Relaxed crystal structures

SrWO4 (P4/nbm), no spin, relaxed in r2SCAN:
{"group": "P4/nbm", "origin": 2, "cell": {"a": 5.864, "c": 5.079}, "sites": [["Sr", "2a", 0.25, 0.25, 0], ["W", "2d", 0.75, 0.25, 0.5], ["O", "8m", 0.0825, 0.9175, 0.2777]]}
